Relaxed structures: Pm-3m BaNbO3(110) on R-3m PtCoO2(01-12)

3 cells of BaNbO3(110) on 4 of PtCoO2(01-12), with [1-10] along [2-1-10]; the film is strained by +0.4% and −2.6% in the plane and +1.2% along its normal. The learned potential PET-MAD placed the film on the substrate, for up to three pairs of terminations. DFT then relaxed up to 6 Å on each side of the interface, with the rest of the substrate held and the rest of the film rigid, and the same atoms of each slab alone.

The interface (12 Ba, 20 Co, 12 Nb, 76 O and 20 Pt atoms), relaxed in r2SCAN+rVV10:
140
Lattice="5.6307 0 0 0 12.3164 0 0 0 35.84" pbc="T T F"
O 1.41 2.413 6.551
O 4.225 2.413 6.551
O 1.41 8.571 6.551
O 4.225 8.571 6.551
Pt 1.409 0.534 7.106
Pt 4.224 0.534 7.106
Co 0.003 3.49 7.062
Co 2.818 3.49 7.062
Pt 1.409 6.692 7.106
Pt 4.224 6.692 7.106
Co 0.003 9.648 7.062
Co 2.818 9.648 7.062
O 1.41 4.723 7.518
O 4.226 4.723 7.518
O 1.41 10.881 7.518
O 4.226 10.881 7.518
O 0.001 3.092 8.867
O 2.816 3.092 8.867
O 0.001 9.25 8.867
O 2.816 9.25 8.867
Pt 2.814 1.155 9.41
Pt 5.63 1.155 9.41
Co 1.408 4.237 9.366
Co 4.223 4.237 9.366
Pt 2.814 7.313 9.41
Pt 5.63 7.313 9.41
Co 1.408 10.396 9.366
Co 4.223 10.396 9.366
O 0 5.376 9.904
O 2.816 5.376 9.904
O 0 11.535 9.904
O 2.816 11.535 9.904
O 1.409 3.728 11.194
O 4.224 3.728 11.194
O 1.409 9.886 11.194
O 4.224 9.886 11.194
Pt 1.408 1.792 11.716
Pt 4.223 1.792 11.716
Co 0 4.871 11.716
Co 2.815 4.871 11.716
Pt 1.408 7.95 11.716
Pt 4.223 7.95 11.716
Co 0 11.029 11.716
Co 2.815 11.029 11.716
O 1.411 6.025 12.238
O 4.221 6.025 12.226
O 4.222 12.18 12.25
O 1.41 12.179 12.254
O 0.009 4.373 13.524
O 2.818 4.371 13.537
O 0.003 10.534 13.542
O 2.817 10.528 13.549
Pt 0.027 2.417 14.001
Pt 0.01 8.591 14.014
Pt 2.794 2.431 14.051
Co 1.414 5.523 14.071
Co 4.233 5.543 14.055
Pt 2.8 8.597 14.055
Co 1.405 11.679 14.106
Co 4.235 11.685 14.1
O 0.013 0.516 14.582
O 2.808 0.51 14.613
O 0.018 6.684 14.557
O 2.813 6.684 14.626
O 4.255 5.039 15.829
O 1.423 5.008 15.881
O 4.245 11.183 15.94
O 1.417 11.198 15.976
Pt 4.254 3.105 16.216
Pt 4.238 9.158 16.31
Co 2.854 0.087 16.45
Pt 1.377 9.238 16.433
Pt 1.372 3.108 16.481
Co 0.042 6.128 16.46
Co 2.849 6.119 16.455
Co 0.026 0.044 16.571
O 4.267 1.247 16.856
O 4.289 7.236 16.912
O 1.371 1.178 17.124
O 1.397 7.331 17.118
O 2.834 5 18.05
O 3.018 12.159 18.286
O 3.273 8.522 18.629
Nb 1.578 8.427 19.044
Nb 1.467 0.33 19.108
Ba 4.25 2.267 19.21
Nb 1.552 4.395 19.209
O 1.348 10.413 19.441
Ba 4.387 10.546 19.413
O 1.452 2.313 19.455
Ba 4.353 6.41 19.452
O 1.363 6.486 19.603
O 5.591 0.319 20.738
O 5.619 4.319 20.745
O 2.804 4.36 20.799
O 5.566 8.465 20.792
O 2.755 0.242 20.877
O 2.727 8.478 21.032
Ba 1.439 10.518 22.142
Nb 4.245 0.275 22.221
Ba 1.43 2.302 22.183
Nb 4.271 4.349 22.231
Ba 1.442 6.434 22.216
Nb 4.251 8.469 22.21
O 4.232 2.307 22.265
O 4.257 6.41 22.283
O 4.263 10.534 22.274
O 0.039 0.262 23.691
O 2.858 0.258 23.692
O 0.039 4.367 23.691
O 2.858 4.364 23.692
O 0.039 8.473 23.691
O 2.858 8.469 23.692
Nb 1.446 0.26 25.166
O 1.447 2.313 25.158
Ba 4.24 2.309 25.177
Nb 1.446 4.365 25.166
O 1.447 6.418 25.158
Ba 4.24 6.414 25.177
Nb 1.446 8.471 25.166
O 1.447 10.524 25.158
Ba 4.24 10.52 25.177
O 5.582 0.259 26.501
O 5.582 4.364 26.501
O 5.582 8.47 26.501
O 2.788 0.26 26.666
O 2.788 4.365 26.666
O 2.788 8.471 26.666
O 4.263 2.313 28.05
O 4.263 6.418 28.05
O 4.263 10.524 28.05
Nb 4.433 0.259 28.088
Nb 4.433 4.364 28.088
Nb 4.433 8.47 28.088
Ba 1.506 2.31 28.232
Ba 1.506 6.416 28.232
Ba 1.506 10.521 28.232
O 0.159 0.259 29.312
O 0.159 4.365 29.312
O 0.159 8.47 29.312

The strained slab of Pm-3m BaNbO3(110) alone (12 Ba, 12 Nb and 36 O atoms), relaxed in r2SCAN+rVV10:
60
Lattice="5.6307 0 0 0 12.3164 0 0 0 25.6" pbc="T T F"
O 3.002 0.273 7.205
O 3.002 4.378 7.205
O 3.002 8.484 7.205
Ba 4.35 2.325 8.262
Ba 4.35 6.43 8.262
Ba 4.35 10.535 8.262
Nb 1.64 0.271 8.418
O 1.438 2.325 8.444
Nb 1.64 4.376 8.418
O 1.438 6.431 8.444
Nb 1.64 8.482 8.418
O 1.438 10.536 8.444
O 5.607 0.272 9.824
O 5.607 4.378 9.824
O 5.607 8.483 9.824
O 2.749 0.274 10.028
O 2.749 4.379 10.028
O 2.749 8.485 10.028
Nb 4.293 0.273 11.322
Ba 1.456 2.325 11.342
O 4.284 2.326 11.32
Nb 4.293 4.378 11.322
Ba 1.456 6.431 11.342
O 4.284 6.431 11.32
Nb 4.293 8.484 11.322
Ba 1.456 10.536 11.342
O 4.284 10.537 11.32
O 0.068 0.275 12.795
O 2.886 0.271 12.796
O 0.068 4.38 12.795
O 2.886 4.377 12.796
O 0.068 8.486 12.795
O 2.886 8.482 12.796
Nb 1.475 0.273 14.27
O 1.476 2.326 14.262
Ba 4.269 2.322 14.281
Nb 1.475 4.378 14.27
O 1.476 6.431 14.262
Ba 4.269 6.428 14.281
Nb 1.475 8.484 14.27
O 1.476 10.537 14.262
Ba 4.269 10.533 14.281
O 5.61 0.272 15.605
O 5.61 4.378 15.605
O 5.61 8.483 15.605
O 2.816 0.273 15.77
O 2.816 4.378 15.77
O 2.816 8.484 15.77
Nb 4.462 0.272 17.192
O 4.292 2.326 17.154
Nb 4.462 4.378 17.192
O 4.292 6.432 17.154
Nb 4.462 8.483 17.192
O 4.292 10.537 17.154
Ba 1.535 2.323 17.336
Ba 1.535 6.429 17.336
Ba 1.535 10.534 17.336
O 0.188 0.273 18.416
O 0.188 4.378 18.416
O 0.188 8.483 18.416
